Relaxed structures: InPd4Sb3

The outermost plane of Sb on both faces of a (010) film of InPd4Sb3 was replaced by P, As or Bi. The film has 16 atoms in its cell. They relaxed, at the in-plane lattice that an earlier step gave it.

A (010) film of InPd4Sb3, about 11 Å thick (on the ordered crystal's own axes), relaxed in PBEsol (doubtful: the cells may differ in a second way, such as a distortion that only some of them made, so their differences needn't come from the stated change):
16
Lattice="4.0622 0 0 0 7.0227 0 0 0 23.9604" pbc="T T F"
Sb 0 4.848 6.643
Pd 2.031 3.598 7.782
Pd 0 0.069 7.894
Sb 0 2.408 9.097
In 2.031 5.915 9.191
Pd 0 0.127 10.631
Pd 2.031 3.478 10.574
Sb 0 4.719 11.846
Sb 2.031 1.208 12.115
Pd 2.031 3.638 13.329
Pd 0 6.989 13.386
In 0 2.403 14.769
Sb 2.031 5.92 14.863
Pd 2.031 3.58 16.067
Pd 0 0.086 16.178
Sb 2.031 1.336 17.317

A (010) film of InPd4Sb3, about 11 Å thick (on the ordered crystal's own axes), relaxed in r2SCAN (doubtful: this method may have relaxed the cell to another structure than the given one):
16
Lattice="4.0622 0 0 0 7.0227 0 0 0 23.9604" pbc="T T F"
Sb 0 4.833 6.371
Pd 2.031 3.743 7.721
Pd 0 6.971 7.85
Sb 0 2.405 8.867
In 2.031 5.929 9.255
Pd 2.031 3.289 10.532
Pd 0 0.293 10.641
Sb 0 4.722 11.666
Sb 2.031 1.211 12.295
Pd 2.031 3.804 13.32
Pd 0 6.801 13.429
In 0 2.418 14.705
Sb 2.031 5.916 15.094
Pd 2.031 3.459 16.11
Pd 0 0.231 16.24
Sb 2.031 1.321 17.59

A (010) film of InPd4Sb3, about 11 Å thick (on the ordered crystal's own axes), with P for the outermost Sb, relaxed in PBEsol:
16
Lattice="4.0622 0 0 0 7.0227 0 0 0 23.6754" pbc="T T F"
P 0 4.706 6.932
Pd 2.031 3.901 7.65
Pd 0 6.797 7.815
Sb 0 2.365 8.612
In 2.031 6.014 9.349
Pd 2.031 3.237 10.339
Pd 0 0.421 10.572
Sb 0 4.743 11.505
Sb 2.031 1.231 12.17
Pd 2.031 3.933 13.104
Pd 0 6.748 13.336
In 0 2.503 14.327
Sb 2.031 5.876 15.064
Pd 2.031 3.286 15.86
Pd 0 0.39 16.025
P 2.031 1.194 16.743

A (010) film of InPd4Sb3, about 11 Å thick (on the ordered crystal's own axes), with P for the outermost Sb, relaxed in r2SCAN:
16
Lattice="4.0622 0 0 0 7.0227 0 0 0 23.6754" pbc="T T F"
P 0 4.699 6.837
Pd 2.031 3.89 7.575
Pd 0 6.797 7.744
Sb 0 2.375 8.565
In 2.031 6 9.29
Pd 2.031 3.263 10.315
Pd 0 0.404 10.54
Sb 0 4.755 11.508
Sb 2.031 1.244 12.167
Pd 2.031 3.916 13.135
Pd 0 6.775 13.361
In 0 2.489 14.385
Sb 2.031 5.886 15.111
Pd 2.031 3.285 15.931
Pd 0 0.378 16.101
P 2.031 1.188 16.839

A (010) film of InPd4Sb3, about 11 Å thick (on the ordered crystal's own axes), with As for the outermost Sb, relaxed in PBEsol:
16
Lattice="4.0622 0 0 0 7.0227 0 0 0 23.6754" pbc="T T F"
As 0 4.795 6.743
Pd 2.031 3.779 7.649
Pd 0 6.927 7.806
Sb 0 2.38 8.751
In 2.031 5.957 9.23
Pd 2.031 3.328 10.377
Pd 0 0.294 10.545
Sb 0 4.723 11.567
Sb 2.031 1.212 12.109
Pd 2.031 3.806 13.131
Pd 0 6.84 13.298
In 0 2.446 14.446
Sb 2.031 5.892 14.925
Pd 2.031 3.415 15.869
Pd 0 0.267 16.026
As 2.031 1.284 16.932

A (010) film of InPd4Sb3, about 11 Å thick (on the ordered crystal's own axes), with As for the outermost Sb, relaxed in r2SCAN:
16
Lattice="4.0622 0 0 0 7.0227 0 0 0 23.6754" pbc="T T F"
As 0 4.786 6.624
Pd 2.031 3.795 7.58
Pd 0 6.909 7.739
Sb 0 2.385 8.678
In 2.031 5.954 9.189
Pd 2.031 3.315 10.354
Pd 0 0.311 10.517
Sb 0 4.729 11.54
Sb 2.031 1.217 12.136
Pd 2.031 3.822 13.158
Pd 0 6.827 13.321
In 0 2.443 14.486
Sb 2.031 5.896 14.997
Pd 2.031 3.397 15.937
Pd 0 0.284 16.095
As 2.031 1.275 17.051

A (010) film of InPd4Sb3, about 11 Å thick (on the ordered crystal's own axes), with Bi for the outermost Sb, relaxed in PBEsol:
16
Lattice="4.0622 0 0 0 7.0227 0 0 0 23.6754" pbc="T T F"
Bi 0 4.81 6.14
Pd 2.031 3.758 7.683
Pd 0 6.949 7.774
Sb 0 2.398 8.727
In 2.031 5.952 9.185
Pd 2.031 3.252 10.421
Pd 0 0.342 10.531
Sb 0 4.723 11.501
Sb 2.031 1.212 12.174
Pd 2.031 3.854 13.144
Pd 0 6.763 13.255
In 0 2.441 14.49
Sb 2.031 5.91 14.948
Pd 2.031 3.437 15.901
Pd 0 0.247 15.993
Bi 2.031 1.298 17.536

A (010) film of InPd4Sb3, about 11 Å thick (on the ordered crystal's own axes), with Bi for the outermost Sb, relaxed in r2SCAN:
16
Lattice="4.0622 0 0 0 7.0227 0 0 0 23.6754" pbc="T T F"
Bi 0 4.81 6.045
Pd 2.031 3.752 7.61
Pd 0 6.947 7.711
Sb 0 2.399 8.692
In 2.031 5.942 9.131
Pd 2.031 3.272 10.394
Pd 0 0.326 10.508
Sb 0 4.735 11.501
Sb 2.031 1.223 12.174
Pd 2.031 3.837 13.167
Pd 0 6.784 13.281
In 0 2.43 14.544
Sb 2.031 5.911 14.983
Pd 2.031 3.436 15.964
Pd 0 0.241 16.065
Bi 2.031 1.299 17.63
